Relaxed crystal structures

K2In2Sb3 (P21/c), relaxed in r2SCAN+rVV10:
{"group": "P2_1/c", "cell": {"a": 15.346, "b": 7.558, "c": 16.741, "beta": 90.52}, "sites": [["K", "4e", 0.0582, 0.0539, 0.1026], ["K", "4e", 0.1544, 0.5494, 0.0231], ["K", "4e", 0.358, 0.0341, 0.0089], ["K", "4e", 0.4226, 0.5356, 0.1132], ["In", "4e", 0.0926, 0.7346, 0.2598], ["In", "4e", 0.1836, 0.2197, 0.3364], ["In", "4e", 0.3176, 0.7367, 0.3277], ["In", "4e", 0.4072, 0.2135, 0.2717], ["Sb", "4e", 0.0211, 0.032, 0.3426], ["Sb", "4e", 0.1671, 0.5638, 0.3987], ["Sb", "4e", 0.2497, 0.6643, 0.6726], ["Sb", "4e", 0.2495, 0.2161, 0.1774], ["Sb", "4e", 0.339, 0.0551, 0.4133], ["Sb", "4e", 0.4758, 0.5369, 0.3328]]}

KMgSb (P63/mmc), relaxed in r2SCAN+rVV10:
{"group": "P6_3/mmc", "cell": {"a": 4.809, "c": 10.115}, "sites": [["K", "2a", 0, 0, 0], ["Mg", "2c", "1/3", "2/3", 0.25], ["Sb", "2d", "1/3", "2/3", 0.75]]}

KZnSb (P4/nmm), relaxed in r2SCAN+rVV10:
{"group": "P4/nmm", "origin": 2, "cell": {"a": 4.587, "c": 8.027}, "sites": [["K", "2c", 0.25, 0.25, 0.3409], ["Zn", "2a", 0.75, 0.25, 0], ["Sb", "2c", 0.25, 0.25, 0.8053]]}

KMgSb (P4/nmm), relaxed in PBEsol:
{"group": "P4/nmm", "origin": 2, "cell": {"a": 4.782, "c": 8.19}, "sites": [["K", "2c", 0.25, 0.25, 0.3509], ["Mg", "2a", 0.75, 0.25, 0], ["Sb", "2c", 0.25, 0.25, 0.7974]]}
